Relaxed point defects in Ti3GaC2 (P63/mmc)

Each is one defect in a periodic cell, named by the atoms that it adds and removes. Nearby atoms may have rearranged, and its site needn't be the most stable one. Unless it was free, the lattice is the bulk crystal's, which may come from another functional.

Ir in place of one Ga atom (C36Ga17IrTi54), relaxed in r2SCAN:
108
Lattice="-9.2351 0 0 4.6176 -7.9978 0 0 0 18.2496" pbc="T T T"
Ti -6.153 -5.329 0.001
Ti -3.082 -5.329 0.001
Ti -7.691 -2.665 0.001
Ti -4.618 -2.666 0.018
Ti -1.544 -2.665 0.001
Ti -6.156 -0.005 0.001
Ti -3.079 -0.005 0.001
C -3.078 -7.109 1.274
C 0 -7.112 1.294
C 3.078 -7.109 1.274
C -4.618 -4.443 1.311
C -1.542 -4.442 1.294
C 1.542 -4.442 1.294
C -6.157 -1.777 1.311
C -3.079 -1.777 1.311
C 0 -1.778 1.274
Ti -1.541 -6.221 2.35
Ti 1.541 -6.221 2.35
Ti 0 -3.553 2.35
Ti -4.618 -6.255 2.369
Ti -6.165 -3.559 2.386
Ti -3.071 -3.559 2.386
Ti -7.725 -0.872 2.369
Ti -4.618 -0.88 2.386
Ti -1.51 -0.872 2.369
Ga -1.663 -7.941 4.562
Ga 1.663 -7.941 4.562
Ga -3.091 -5.468 4.562
Ga 3.091 -5.468 4.562
Ga 0 -5.332 4.562
Ga -4.618 -2.666 4.562
Ga -1.428 -2.587 4.562
Ga 1.428 -2.587 4.562
Ir 0 0 4.562
Ti -6.165 -3.559 6.739
Ti -3.071 -3.559 6.739
Ti -4.618 -0.88 6.739
Ti -4.618 -6.255 6.756
Ti -1.541 -6.221 6.775
Ti 1.541 -6.221 6.775
Ti 0 -3.553 6.775
Ti -7.725 -0.872 6.756
Ti -1.51 -0.872 6.756
C 0 -7.112 7.83
C -4.618 -4.443 7.813
C -1.542 -4.442 7.83
C 1.542 -4.442 7.83
C -6.157 -1.777 7.813
C -3.079 -1.777 7.813
C -3.078 -7.109 7.851
C 3.078 -7.109 7.851
C 0 -1.778 7.851
Ti -6.153 -5.329 9.123
Ti -3.082 -5.329 9.123
Ti 0 -5.332 9.131
Ti -7.691 -2.665 9.123
Ti -4.618 -2.666 9.107
Ti -1.544 -2.665 9.123
Ti -6.156 -0.005 9.123
Ti -3.079 -0.005 9.123
Ti 0 0 9.139
C -4.618 -6.219 10.421
C -1.539 -6.221 10.419
C 1.539 -6.221 10.419
C -6.156 -3.554 10.414
C -3.08 -3.554 10.414
C 0 -3.554 10.419
C -7.695 -0.889 10.421
C -4.618 -0.89 10.414
C -1.541 -0.889 10.421
Ti -3.077 -7.108 11.491
Ti 0 -7.11 11.487
Ti 3.077 -7.108 11.491
Ti -4.618 -4.441 11.486
Ti -1.54 -4.443 11.487
Ti 1.54 -4.443 11.487
Ti -6.154 -1.779 11.486
Ti -3.081 -1.779 11.486
Ti 0 -1.779 11.491
Ga -6.154 -5.326 13.687
Ga -3.082 -5.326 13.687
Ga 0 -5.332 13.687
Ga -7.689 -2.666 13.687
Ga -4.618 -2.666 13.687
Ga -1.546 -2.666 13.687
Ga -6.153 -0.006 13.687
Ga -3.082 -0.006 13.687
Ga 0 0 13.687
Ti -3.077 -7.108 15.883
Ti 0 -7.11 15.888
Ti 3.077 -7.108 15.883
Ti -4.618 -4.441 15.888
Ti -1.54 -4.443 15.888
Ti 1.54 -4.443 15.888
Ti -6.154 -1.779 15.888
Ti -3.081 -1.779 15.888
Ti 0 -1.779 15.883
C -4.618 -6.219 16.953
C -1.539 -6.221 16.955
C 1.539 -6.221 16.955
C -6.156 -3.554 16.96
C -3.08 -3.554 16.96
C 0 -3.554 16.955
C -7.695 -0.889 16.953
C -4.618 -0.89 16.96
C -1.541 -0.889 16.953
Ti 0 -5.332 18.244
Ti 0 0 18.236

Ir in place of one C atom (C35Ga18IrTi54), relaxed in r2SCAN:
108
Lattice="-9.2351 0 0 4.6176 -7.9978 0 0 0 18.2496" pbc="T T T"
Ti -1.541 -7.997 0.011
Ti 1.541 -7.997 0.011
Ti -4.618 -2.668 0.011
C -3.078 -7.109 1.292
C 0 -7.108 1.297
C 3.078 -7.109 1.292
C -4.618 -4.443 1.292
C -1.539 -4.443 1.289
C 1.539 -4.443 1.289
C -6.158 -1.778 1.297
C -3.077 -1.778 1.297
C 0 -1.778 1.289
Ti -4.618 -6.221 2.356
Ti -1.54 -6.218 2.361
Ti 1.54 -6.218 2.361
Ti -6.159 -3.557 2.361
Ti -3.077 -3.557 2.361
Ti 0 -3.555 2.358
Ti -7.699 -0.889 2.361
Ti -4.618 -0.889 2.369
Ti -1.536 -0.889 2.361
Ga -1.554 -7.989 4.543
Ga 1.554 -7.989 4.543
Ga -4.618 -2.683 4.543
Ga -4.618 -7.98 4.553
Ga -6.141 -5.341 4.553
Ga -3.094 -5.341 4.553
Ga 0 -5.327 4.55
Ga -1.535 -2.668 4.55
Ga 1.535 -2.668 4.55
Ti -1.545 -6.222 6.732
Ti 1.545 -6.222 6.732
Ti -6.153 -3.559 6.732
Ti -3.083 -3.559 6.732
Ti 0 -3.555 6.739
Ti -7.698 -0.883 6.732
Ti -4.618 -0.889 6.7
Ti -1.538 -0.883 6.732
Ti -4.618 -6.221 6.782
C -3.085 -7.105 7.84
C 0 -7.108 7.783
C 3.085 -7.105 7.84
C -4.618 -4.451 7.84
C -1.551 -4.45 7.809
C 1.551 -4.45 7.809
C -6.157 -1.778 7.783
C -3.078 -1.778 7.783
C 0 -1.764 7.809
Ti -3.044 -5.312 9.127
Ti 0 -5.322 9.085
Ti 3.044 -5.312 9.127
Ti -1.531 -2.671 9.085
Ti 1.531 -2.671 9.085
Ti -4.618 -2.638 9.054
Ti -6.132 -0.014 9.054
Ti -3.103 -0.014 9.054
Ti 0 -0.04 9.127
C -1.503 -6.209 10.355
C 1.503 -6.209 10.355
C 0 -3.555 10.393
C -6.185 -3.529 10.355
C -3.05 -3.529 10.355
C -7.688 -0.926 10.355
C -4.618 -0.889 10.367
C -1.547 -0.926 10.355
Ti 0 -7.102 11.441
Ti -6.163 -1.781 11.441
Ti -3.072 -1.781 11.441
Ti -1.535 -4.441 11.466
Ti 1.535 -4.441 11.466
Ti 0 -1.782 11.466
Ti -2.678 -7.34 11.553
Ti 2.678 -7.34 11.553
Ir -4.618 -6.221 11.551
Ti -4.618 -3.981 11.553
Ga -4.618 -7.989 13.675
Ga 0 -5.363 13.659
Ga -6.149 -5.336 13.675
Ga -3.086 -5.336 13.675
Ga -7.669 -2.651 13.659
Ga -1.566 -2.651 13.659
Ga -4.618 -2.54 13.765
Ga -6.048 -0.063 13.765
Ga -3.187 -0.063 13.765
Ti -3.074 -7.112 15.892
Ti 0 -7.115 15.916
Ti 3.074 -7.112 15.892
Ti -4.618 -4.438 15.892
Ti -1.542 -4.445 15.874
Ti 1.542 -4.445 15.874
Ti -6.152 -1.775 15.916
Ti -3.083 -1.775 15.916
Ti 0 -1.774 15.874
C 0 -3.555 16.94
C -4.618 -6.221 16.954
C -1.542 -6.216 16.959
C 1.542 -6.216 16.959
C -6.159 -3.559 16.959
C -3.076 -3.559 16.959
C -7.701 -0.888 16.959
C -4.618 -0.889 16.991
C -1.534 -0.888 16.959
Ti -3.078 -5.331 18.247
Ti 0 -5.329 18.248
Ti 3.078 -5.331 18.247
Ti -1.536 -2.668 18.248
Ti 1.536 -2.668 18.248
Ti 0 -0.001 18.247

Os in place of one Ti atom (C36Ga18OsTi53), relaxed in r2SCAN:
108
Lattice="-9.2351 0 0 4.6176 -7.9978 0 0 0 18.2496" pbc="T T T"
Ti -4.618 -7.995 0.016
Ti -1.556 -7.988 0.022
Ti 1.556 -7.988 0.022
Ti -6.155 -5.333 0.016
Ti -3.081 -5.333 0.016
Ti 0 -5.324 0.012
Ti -4.618 -2.686 0.022
Ti -1.532 -2.67 0.012
Ti 1.532 -2.67 0.012
C -3.064 -7.117 1.284
C 0 -7.105 1.306
C 3.064 -7.117 1.284
C -4.618 -4.427 1.284
C -1.546 -4.447 1.3
C 1.546 -4.447 1.3
C -6.16 -1.779 1.306
C -3.075 -1.779 1.306
C 0 -1.77 1.3
Os -4.618 -6.221 2.337
Ti -1.543 -6.217 2.384
Ti 1.543 -6.217 2.384
Ti -6.157 -3.56 2.384
Ti -3.078 -3.56 2.384
Ti 0 -3.555 2.377
Ti -7.701 -0.887 2.384
Ti -4.618 -0.889 2.364
Ti -1.534 -0.887 2.384
Ga -4.618 -7.926 4.524
Ga -6.094 -5.368 4.524
Ga -3.141 -5.368 4.524
Ga 0 -5.329 4.558
Ga -1.537 -2.667 4.558
Ga 1.537 -2.667 4.558
Ga -4.618 -2.629 4.568
Ga -6.125 -0.019 4.568
Ga -3.11 -0.019 4.568
Ti -1.541 -6.226 6.743
Ti 1.541 -6.226 6.743
Ti -6.151 -3.554 6.743
Ti -3.084 -3.554 6.743
Ti -7.693 -0.884 6.743
Ti -1.542 -0.884 6.743
Ti -4.618 -6.221 6.784
Ti 0 -3.555 6.756
Ti -4.618 -0.889 6.763
C -3.075 -7.111 7.829
C 0 -7.106 7.822
C 3.075 -7.111 7.829
C -4.618 -4.44 7.829
C -1.542 -4.445 7.815
C 1.542 -4.445 7.815
C -6.159 -1.779 7.822
C -3.076 -1.779 7.822
C 0 -1.774 7.815
Ti -3.076 -5.33 9.119
Ti 0 -5.332 9.114
Ti 3.076 -5.33 9.119
Ti -4.618 -2.666 9.118
Ti -1.539 -2.666 9.114
Ti 1.539 -2.666 9.114
Ti -6.157 0 9.118
Ti -3.078 0 9.118
Ti 0 -0.003 9.119
C -4.618 -6.221 10.417
C -1.539 -6.22 10.413
C 1.539 -6.22 10.413
C -6.157 -3.555 10.413
C -3.078 -3.555 10.413
C 0 -3.555 10.411
C -7.696 -0.889 10.413
C -4.618 -0.889 10.414
C -1.539 -0.889 10.413
Ti -3.077 -7.11 11.485
Ti 0 -7.109 11.483
Ti 3.077 -7.11 11.485
Ti -4.618 -4.442 11.485
Ti -1.538 -4.443 11.482
Ti 1.538 -4.443 11.482
Ti -6.157 -1.777 11.483
Ti -3.078 -1.777 11.483
Ti 0 -1.778 11.482
Ga 4.618 -7.997 13.689
Ga -3.079 -5.332 13.689
Ga 0 -5.339 13.69
Ga 3.079 -5.332 13.689
Ga -7.69 -2.663 13.69
Ga -4.618 -2.658 13.69
Ga -1.545 -2.663 13.69
Ga -6.15 -0.004 13.69
Ga -3.085 -0.004 13.69
Ti -3.081 -7.108 15.889
Ti 0 -7.111 15.899
Ti 3.081 -7.108 15.889
Ti -4.618 -4.446 15.889
Ti -1.542 -4.445 15.892
Ti 1.542 -4.445 15.892
Ti -6.155 -1.777 15.899
Ti -3.08 -1.777 15.899
Ti 0 -1.774 15.892
C -4.618 -6.221 16.963
C -1.539 -6.218 16.961
C 1.539 -6.218 16.961
C -6.159 -3.556 16.961
C -3.076 -3.556 16.961
C 0 -3.555 16.965
C -7.698 -0.89 16.961
C -4.618 -0.889 16.977
C -1.537 -0.89 16.961

Os in place of one Ga atom (C36Ga17OsTi54, net moment 0.7 μB), relaxed in r2SCAN:
108
Lattice="-9.2351 0 0 4.6176 -7.9978 0 0 0 18.2496" pbc="T T T"
Ti -6.152 -5.329 0.005
Ti -3.084 -5.329 0.005
Ti 0 -5.332 -0.002
Ti -7.691 -2.663 0.005
Ti -4.618 -2.666 0.02
Ti -1.544 -2.663 0.005
Ti -6.157 -0.006 0.005
Ti -3.078 -0.006 0.005
C -3.078 -7.109 1.277
C 0 -7.112 1.299
C 3.078 -7.109 1.277
C -4.618 -4.441 1.312
C -1.541 -4.442 1.299
C 1.541 -4.442 1.299
C -6.155 -1.779 1.312
C -3.081 -1.779 1.312
C 0 -1.777 1.277
Ti -4.618 -6.254 2.38
Ti -1.543 -6.223 2.355
Ti 1.543 -6.223 2.355
Ti -6.165 -3.559 2.39
Ti -3.07 -3.559 2.39
Ti 0 -3.551 2.355
Ti -7.725 -0.872 2.38
Ti -4.618 -0.88 2.39
Ti -1.51 -0.872 2.38
Ga -1.666 -7.954 4.562
Ga 1.666 -7.954 4.562
Ga -3.104 -5.464 4.562
Ga 3.104 -5.464 4.562
Ga 0 -5.332 4.562
Ga -4.618 -2.666 4.562
Ga -1.438 -2.578 4.562
Ga 1.438 -2.578 4.562
Os 0 0 4.562
Ti -4.618 -6.254 6.744
Ti -6.165 -3.559 6.735
Ti -3.07 -3.559 6.735
Ti -7.725 -0.872 6.744
Ti -4.618 -0.88 6.735
Ti -1.51 -0.872 6.744
Ti -1.543 -6.223 6.77
Ti 1.543 -6.223 6.77
Ti 0 -3.551 6.77
C -3.078 -7.109 7.848
C 0 -7.112 7.826
C 3.078 -7.109 7.848
C -4.618 -4.441 7.813
C -1.541 -4.442 7.826
C 1.541 -4.442 7.826
C -6.155 -1.779 7.813
C -3.081 -1.779 7.813
C 0 -1.777 7.848
Ti -6.152 -5.329 9.119
Ti -3.084 -5.329 9.119
Ti 0 -5.332 9.127
Ti -7.691 -2.663 9.119
Ti -4.618 -2.666 9.105
Ti -1.544 -2.663 9.119
Ti -6.157 -0.006 9.119
Ti -3.078 -0.006 9.119
Ti 0 0 9.135
C -4.618 -6.219 10.418
C -1.539 -6.221 10.416
C 1.539 -6.221 10.416
C -6.156 -3.554 10.412
C -3.079 -3.554 10.412
C 0 -3.554 10.416
C -7.695 -0.889 10.418
C -4.618 -0.89 10.412
C -1.54 -0.889 10.418
Ti -3.077 -7.109 11.489
Ti 0 -7.111 11.484
Ti 3.077 -7.109 11.489
Ti -4.618 -4.441 11.485
Ti -1.54 -4.443 11.484
Ti 1.54 -4.443 11.484
Ti -6.154 -1.779 11.485
Ti -3.081 -1.779 11.485
Ti 0 -1.778 11.489
Ga -6.153 -5.325 13.687
Ga -3.082 -5.325 13.687
Ga 0 -5.332 13.687
Ga -7.689 -2.666 13.687
Ga -4.618 -2.666 13.687
Ga -1.547 -2.666 13.687
Ga -6.153 -0.006 13.687
Ga -3.082 -0.006 13.687
Ga 0 0 13.687
Ti -3.077 -7.109 15.885
Ti 0 -7.111 15.89
Ti 3.077 -7.109 15.885
Ti -4.618 -4.441 15.89
Ti -1.54 -4.443 15.89
Ti 1.54 -4.443 15.89
Ti -6.154 -1.779 15.89
Ti -3.081 -1.779 15.89
Ti 0 -1.778 15.885
C -4.618 -6.219 16.956
C -1.539 -6.221 16.958
C 1.539 -6.221 16.958
C -6.156 -3.554 16.963
C -3.079 -3.554 16.963
C 0 -3.554 16.958
C -7.695 -0.889 16.956
C -4.618 -0.89 16.963
C -1.54 -0.889 16.956
Ti 0 0 18.239

Os in place of one C atom (C35Ga18OsTi54), relaxed in r2SCAN:
108
Lattice="-9.2351 0 0 4.6176 -7.9978 0 0 0 18.2496" pbc="T T T"
Ti 0.001 -5.33 0.003
Ti -7.695 -2.664 0.002
Ti -6.146 -0.003 0.004
C -3.08 -7.106 1.284
C 0.001 -7.107 1.285
C 3.076 -7.105 1.279
C -4.62 -4.439 1.279
C -1.54 -4.439 1.285
C 1.54 -4.441 1.289
C -6.155 -1.775 1.285
C -3.078 -1.775 1.277
C -0.002 -1.774 1.285
Ti -4.619 -6.217 2.346
Ti -3.08 -3.55 2.349
Ti -4.613 -0.889 2.347
Ti -1.541 -0.885 2.349
Ti -1.541 -6.217 2.352
Ti 1.541 -6.22 2.35
Ti -6.153 -3.552 2.35
Ti -0.003 -3.55 2.352
Ti -7.697 -0.884 2.352
Ga -4.618 -7.989 4.537
Ga -6.146 -5.335 4.534
Ga -3.084 -5.332 4.537
Ga 0.004 -5.337 4.536
Ga -7.688 -2.662 4.536
Ga -4.602 -2.661 4.53
Ga -1.547 -2.659 4.537
Ga -6.149 -0.002 4.532
Ga -3.072 -0.012 4.53
Ti -4.612 -6.221 6.736
Ti -1.529 -6.229 6.708
Ti 1.54 -6.234 6.708
Ti 0.001 -3.552 6.729
Ti -6.142 -3.544 6.708
Ti -3.076 -3.55 6.719
Ti -7.681 -0.889 6.708
Ti -4.601 -0.895 6.721
Ti -1.54 -0.889 6.719
C -3.071 -7.11 7.796
C 0.014 -7.115 7.78
C 3.093 -7.104 7.809
C -4.612 -4.455 7.809
C -1.536 -4.447 7.787
C 1.548 -4.446 7.788
C -6.142 -1.783 7.78
C -3.065 -1.782 7.8
C 0.007 -1.774 7.787
Ti 3.012 -5.291 9.035
Ti -6.126 -0.015 9.041
Ti -3.033 -5.314 9.051
Ti -0.001 -5.338 9.081
Ti -7.689 -2.658 9.082
Ti -4.598 -2.688 9.096
Ti -1.541 -2.662 9.096
Ti -3.048 -0.002 9.096
Ti 0.01 -0.044 9.051
C -1.515 -6.207 10.326
C -7.693 -0.912 10.326
C 1.561 -6.218 10.368
C -6.146 -3.571 10.368
C -3.071 -3.578 10.376
C -0.001 -3.551 10.37
C -4.586 -0.904 10.366
C -1.513 -0.88 10.375
Os -2.994 -7.155 11.315
Ti -0.003 -7.116 11.414
Ti -1.536 -4.474 11.444
Ti 1.534 -4.437 11.432
Ti -6.15 -1.767 11.415
Ti 0.03 -1.76 11.445
Ti 3.083 -7.128 11.499
Ti -4.596 -4.434 11.499
Ti -3.048 -1.792 11.497
Ti -4.03 -6.561 13.426
Ga -1.744 -7.876 13.593
Ga 0.145 -5.5 13.66
Ga 2.908 -5.231 13.677
Ga -3.07 -4.194 13.714
Ga -0.915 -3.025 13.655
Ga -7.476 -2.703 13.66
Ga -4.772 -2.367 13.651
Ga -0.985 -0.575 13.714
Ga -3.416 -0.013 13.651
Ti -3.054 -1.788 15.816
Ti -3.058 -7.118 15.934
Ti -0.011 -7.106 15.894
Ti 3.059 -7.095 15.866
Ti -1.528 -4.457 15.899
Ti -4.637 -4.43 15.867
Ti 1.516 -4.427 15.886
Ti -6.162 -1.765 15.893
Ti 0.02 -1.775 15.898
C -4.632 -6.21 16.942
C -4.602 -0.895 16.942
C -1.538 -6.22 16.97
C 1.526 -6.214 16.957
C -3.079 -3.553 16.954
C -6.167 -3.542 16.957
C -0.004 -3.549 16.972
C -7.693 -0.885 16.969
C -1.538 -0.884 16.954
Ti 4.604 -7.993 18.243
Ti -3.088 -5.318 18.243
Ti 3.072 -5.326 18.235
Ti -4.611 -2.662 18.226
Ti -1.547 -2.659 18.235
Ti -3.076 -0.003 18.227

Cr in place of one Ti atom (C36CrGa18Ti53, net moment 1.4 μB), relaxed in r2SCAN:
108
Lattice="-9.2351 0 0 4.6176 -7.9978 0 0 0 18.2496" pbc="T T T"
Ti -4.618 -7.994 0.01
Ti -1.55 -7.992 0.014
Ti 1.55 -7.992 0.014
Ti -6.153 -5.334 0.01
Ti -3.082 -5.334 0.01
Ti 0 -5.329 0.009
Ti -4.618 -2.678 0.014
Ti -1.537 -2.667 0.009
Ti 1.537 -2.667 0.009
C -3.093 -7.1 1.305
C 0 -7.106 1.305
C 3.093 -7.1 1.305
C -4.618 -4.461 1.305
C -1.543 -4.446 1.299
C 1.543 -4.446 1.299
C -6.159 -1.779 1.305
C -3.076 -1.779 1.305
C 0 -1.772 1.299
Cr -4.618 -6.221 2.29
Ti -1.549 -6.217 2.376
Ti 1.549 -6.217 2.376
Ti -6.155 -3.564 2.376
Ti -3.08 -3.564 2.376
Ti 0 -3.555 2.37
Ti -7.703 -0.882 2.376
Ti -4.618 -0.889 2.366
Ti -1.532 -0.882 2.376
Ga -4.618 -7.932 4.527
Ga -6.099 -5.365 4.527
Ga -3.136 -5.365 4.527
Ga 0 -5.325 4.56
Ga -4.618 -2.652 4.564
Ga -1.533 -2.669 4.56
Ga 1.533 -2.669 4.56
Ga -6.145 -0.007 4.564
Ga -3.09 -0.007 4.564
Ti -1.542 -6.223 6.748
Ti 1.542 -6.223 6.748
Ti -6.154 -3.556 6.748
Ti -3.082 -3.556 6.748
Ti -7.695 -0.885 6.748
Ti -1.54 -0.885 6.748
Ti -4.618 -6.221 6.774
Ti 0 -3.555 6.758
Ti -4.618 -0.889 6.758
C -3.076 -7.11 7.83
C 0 -7.107 7.823
C 3.076 -7.11 7.83
C -4.618 -4.441 7.83
C -1.541 -4.444 7.821
C 1.541 -4.444 7.821
C -6.158 -1.778 7.823
C -3.077 -1.778 7.823
C 0 -1.775 7.821
Ti -3.077 -5.331 9.121
Ti 0 -5.332 9.118
Ti 3.077 -5.331 9.121
Ti -4.618 -2.666 9.119
Ti -1.539 -2.666 9.118
Ti 1.539 -2.666 9.118
Ti -6.156 0 9.119
Ti -3.079 0 9.119
Ti 0 -0.002 9.121
C -4.618 -6.221 10.417
C -1.539 -6.22 10.414
C 1.539 -6.22 10.414
C -6.157 -3.555 10.414
C -3.078 -3.555 10.414
C 0 -3.555 10.414
C -7.696 -0.889 10.414
C -4.618 -0.889 10.414
C -1.539 -0.889 10.414
Ti -3.078 -7.11 11.486
Ti 0 -7.109 11.485
Ti 3.078 -7.11 11.486
Ti -4.618 -4.442 11.486
Ti -1.539 -4.443 11.485
Ti 1.539 -4.443 11.485
Ti -6.157 -1.777 11.485
Ti -3.079 -1.777 11.485
Ti 0 -1.778 11.485
Ga -3.079 -5.332 13.689
Ga 0 -5.335 13.689
Ga 3.079 -5.332 13.689
Ga -7.693 -2.664 13.689
Ga -4.618 -2.661 13.69
Ga -1.542 -2.664 13.689
Ga -6.153 -0.002 13.69
Ga -3.082 -0.002 13.69
Ga 0 0 13.689
Ti -3.079 -7.109 15.89
Ti 0 -7.11 15.897
Ti 3.079 -7.109 15.89
Ti -4.618 -4.444 15.89
Ti -1.541 -4.444 15.891
Ti 1.541 -4.444 15.891
Ti -6.156 -1.777 15.897
Ti -3.079 -1.777 15.897
Ti 0 -1.776 15.891
C -4.618 -6.221 16.96
C -1.54 -6.22 16.963
C 1.54 -6.22 16.963
C -6.157 -3.555 16.963
C -3.078 -3.555 16.963
C 0 -3.555 16.963
C -7.697 -0.889 16.963
C -4.618 -0.889 16.974
C -1.538 -0.889 16.963

Cr in place of one Ga atom (C36CrGa17Ti54, net moment 3.3 μB), relaxed in r2SCAN:
108
Lattice="-9.2351 0 0 4.6176 -7.9978 0 0 0 18.2496" pbc="T T T"
Ti 0.003 -5.33 -0.002
C -3.072 -7.106 1.261
C 0.003 -7.108 1.296
C 3.078 -7.106 1.261
C -4.615 -4.438 1.288
C -1.537 -4.441 1.296
C 1.542 -4.441 1.296
C -6.15 -1.778 1.288
C -3.079 -1.778 1.288
C 0.003 -1.78 1.261
Ti -4.615 -6.223 2.327
Ti -7.696 -0.885 2.327
Ti -1.533 -0.885 2.327
Ti -1.547 -6.225 2.356
Ti 1.553 -6.225 2.357
Ti -6.157 -3.554 2.37
Ti -3.073 -3.555 2.37
Ti 0.003 -3.541 2.357
Ti -4.615 -0.884 2.37
Cr -4.615 -7.997 4.563
Ga -1.64 -7.993 4.563
Ga 1.643 -7.995 4.563
Ga -3.125 -5.421 4.563
Ga 3.129 -5.421 4.563
Ga 0 -5.332 4.563
Ga -4.614 -2.664 4.563
Ga -1.484 -2.577 4.563
Ga 1.488 -2.577 4.563
Ti -4.616 -6.223 6.799
Ti -1.548 -6.226 6.77
Ti 1.552 -6.226 6.77
Ti -6.158 -3.555 6.757
Ti -3.074 -3.555 6.757
Ti 0.002 -3.541 6.77
Ti -7.698 -0.886 6.8
Ti -4.616 -0.884 6.757
Ti -1.534 -0.886 6.799
C 0.002 -7.109 7.831
C -4.616 -4.438 7.838
C -1.538 -4.442 7.831
C 1.541 -4.442 7.831
C -6.152 -1.778 7.838
C -3.08 -1.778 7.838
C -3.073 -7.106 7.866
C 3.077 -7.106 7.866
C 0.002 -1.78 7.866
Ti 1.536 -7.997 9.137
Ti -6.157 -5.327 9.137
Ti -3.074 -5.327 9.137
Ti 0.002 -5.331 9.128
Ti -7.692 -2.669 9.137
Ti -4.616 -2.665 9.13
Ti -1.54 -2.669 9.137
Ti -6.15 0.001 9.137
Ti -4.616 -7.997 9.153
C -4.616 -6.218 10.432
C -1.536 -6.219 10.427
C 1.54 -6.219 10.427
C -6.155 -3.553 10.426
C -3.077 -3.553 10.426
C 0.002 -3.555 10.427
C -7.693 -0.889 10.432
C -4.616 -0.888 10.426
C -1.539 -0.889 10.432
Ti -3.075 -7.107 11.499
Ti 0.002 -7.107 11.495
Ti 3.079 -7.107 11.499
Ti -4.616 -4.44 11.497
Ti -1.537 -4.443 11.495
Ti 1.54 -4.443 11.495
Ti -6.153 -1.777 11.497
Ti -3.078 -1.777 11.497
Ti 0.002 -1.778 11.499
Ga -4.615 -7.996 13.688
Ga -6.154 -5.327 13.688
Ga -3.077 -5.327 13.688
Ga 0.002 -5.331 13.688
Ga -7.69 -2.666 13.688
Ga -4.615 -2.665 13.688
Ga -1.54 -2.666 13.688
Ga -6.152 -0.001 13.688
Ga -3.079 0 13.688
Ti -3.074 -7.107 15.877
Ti 0.003 -7.107 15.881
Ti 3.08 -7.107 15.877
Ti -4.615 -4.44 15.879
Ti -1.536 -4.442 15.881
Ti 1.541 -4.442 15.882
Ti -6.152 -1.777 15.879
Ti -3.077 -1.777 15.879
Ti 0.003 -1.777 15.877
C -4.615 -6.217 16.944
C -1.535 -6.218 16.949
C 1.541 -6.218 16.95
C -6.153 -3.553 16.95
C -3.076 -3.553 16.95
C 0.003 -3.555 16.95
C -7.691 -0.888 16.944
C -4.615 -0.887 16.95
C -1.538 -0.888 16.944
Ti -4.615 -7.996 18.224
Ti -1.531 -7.996 18.239
Ti 1.537 -7.996 18.239
Ti -6.156 -5.326 18.239
Ti -3.073 -5.326 18.239
Ti -7.69 -2.668 18.239
Ti -4.615 -2.664 18.246
Ti -1.539 -2.668 18.239

Cr in place of one C atom (C35CrGa18Ti54), relaxed in r2SCAN:
108
Lattice="-9.2351 0 0 4.6176 -7.9978 0 0 0 18.2496" pbc="T T T"
Ti -3.077 -5.331 0.007
Ti 0 -5.332 0.011
Ti 3.077 -5.331 0.007
Ti -4.618 -2.665 0.006
Ti -1.539 -2.666 0.011
Ti 1.539 -2.666 0.011
Ti -6.156 0 0.006
Ti -3.079 0 0.006
Ti 0 -0.001 0.007
C -3.078 -7.109 1.297
C 0 -7.109 1.299
C 3.078 -7.109 1.297
C -4.618 -4.443 1.297
C -1.539 -4.443 1.307
C 1.539 -4.443 1.307
C -6.157 -1.777 1.299
C -3.078 -1.777 1.299
C 0 -1.778 1.307
Ti -4.618 -6.221 2.364
Ti -1.541 -6.223 2.37
Ti 1.541 -6.223 2.37
Ti -6.153 -3.555 2.37
Ti -3.082 -3.555 2.37
Ti 0 -3.555 2.381
Ti -7.695 -0.885 2.37
Ti -4.618 -0.889 2.368
Ti -1.54 -0.885 2.37
Ga -4.618 -7.971 4.577
Ga 0 -5.377 4.553
Ga -6.133 -5.346 4.577
Ga -3.102 -5.346 4.577
Ga -4.618 -2.66 4.561
Ga -7.657 -2.644 4.553
Ga -1.578 -2.644 4.553
Ga -6.151 -0.003 4.561
Ga -3.084 -0.003 4.561
Ti 0 -3.555 6.675
Ti -4.618 -6.221 6.845
Ti -1.536 -6.241 6.752
Ti 1.536 -6.241 6.752
Ti -6.14 -3.541 6.752
Ti -3.095 -3.541 6.752
Ti -7.676 -0.881 6.752
Ti -4.618 -0.889 6.765
Ti -1.559 -0.881 6.752
C 0 -7.112 7.836
C -1.49 -4.415 7.772
C 1.49 -4.415 7.772
C -6.154 -1.776 7.836
C -3.081 -1.776 7.836
C 0 -1.835 7.772
C -3.094 -7.1 7.899
C 3.094 -7.1 7.899
C -4.618 -4.461 7.899
Ti 0 -5.329 9.118
Ti -2.829 -5.188 9.094
Ti 2.829 -5.188 9.094
Ti -4.618 -2.651 9.132
Ti -1.537 -2.667 9.118
Ti 1.537 -2.667 9.118
Ti 0 -0.288 9.094
Ti -6.144 -0.007 9.132
Ti -3.091 -0.007 9.132
Cr -4.618 -6.221 9.802
C -1.501 -6.211 10.435
C 1.501 -6.211 10.435
C 0 -3.555 10.426
C -6.184 -3.526 10.435
C -3.051 -3.526 10.435
C -7.685 -0.927 10.435
C -4.618 -0.889 10.438
C -1.55 -0.927 10.435
Ti -3.077 -7.11 11.47
Ti 0 -7.104 11.511
Ti 3.077 -7.11 11.47
Ti -4.618 -4.442 11.47
Ti -1.513 -4.428 11.518
Ti 1.513 -4.428 11.518
Ti -6.161 -1.78 11.511
Ti -3.074 -1.78 11.511
Ti 0 -1.807 11.518
Ga -1.552 -7.99 13.696
Ga 1.552 -7.99 13.696
Ga -3.072 -5.328 13.693
Ga 0 -5.321 13.709
Ga 3.072 -5.328 13.693
Ga -4.618 -2.681 13.696
Ga -1.53 -2.671 13.709
Ga 1.53 -2.671 13.709
Ga 0 -0.007 13.693
Ti -3.079 -7.109 15.896
Ti 0 -7.108 15.893
Ti 3.079 -7.109 15.896
Ti -4.618 -4.444 15.896
Ti -1.539 -4.443 15.899
Ti 1.539 -4.443 15.899
Ti -6.158 -1.778 15.893
Ti -3.077 -1.778 15.893
Ti 0 -1.778 15.899
C -4.618 -6.221 16.965
C -1.539 -6.221 16.966
C 1.539 -6.221 16.966
C -6.156 -3.554 16.966
C -3.079 -3.554 16.966
C 0 -3.555 16.969
C -7.695 -0.889 16.966
C -4.618 -0.889 16.961
C -1.54 -0.889 16.966
